Relaxed crystal structures

Zr2TaC2 (C2/m), relaxed in r2SCAN:
{"group": "C2/m", "cell": {"a": 10.401, "b": 4.78, "c": 6.422, "beta": 112.52}, "sites": [["Zr", "4i", 0.0161, 0, 0.2534], ["Zr", "4i", 0.3303, 0, 0.908], ["Ta", "4i", 0.3469, 0, 0.4024], ["C", "4i", 0.1701, 0, 0.0883], ["C", "4i", 0.4989, 0, 0.7403]]}

Ti2NbC2 (C2/m), relaxed in r2SCAN:
{"group": "C2/m", "cell": {"a": 9.736, "b": 4.289, "c": 6.232, "beta": 108.3}, "sites": [["Ti", "4i", 0.0044, 0, 0.2311], ["Ti", "4i", 0.3386, 0, 0.933], ["Nb", "4i", 0.3379, 0, 0.4154], ["C", "4i", 0.1659, 0, 0.081], ["C", "4i", 0.4996, 0, 0.7491]]}

Ti2TaC2 (C2/m), relaxed in r2SCAN:
{"group": "C2/m", "cell": {"a": 9.699, "b": 4.292, "c": 6.202, "beta": 108.39}, "sites": [["Ti", "4i", 0.0043, 0, 0.2322], ["Ti", "4i", 0.3386, 0, 0.9325], ["Ta", "4i", 0.3362, 0, 0.4164], ["C", "4i", 0.1665, 0, 0.0821], ["C", "4i", 0.5004, 0, 0.7477]]}

Hf2NbC2 (C2/m), relaxed in r2SCAN:
{"group": "C2/m", "cell": {"a": 10.286, "b": 4.65, "c": 6.419, "beta": 111.17}, "sites": [["Hf", "4i", 0.0114, 0, 0.2466], ["Hf", "4i", 0.3329, 0, 0.9165], ["Nb", "4i", 0.3458, 0, 0.4062], ["C", "4i", 0.1683, 0, 0.0863], ["C", "4i", 0.4983, 0, 0.7446]]}

Zr3C2 (C2/m), relaxed in r2SCAN:
{"group": "C2/m", "cell": {"a": 10.612, "b": 4.701, "c": 6.694, "beta": 109.91}, "sites": [["Zr", "4i", 0.0085, 0, 0.238], ["Zr", "4i", 0.3367, 0, 0.9261], ["Zr", "4i", 0.3413, 0, 0.4108], ["C", "4i", 0.1667, 0, 0.0835], ["C", "4i", 0.4993, 0, 0.746]]}
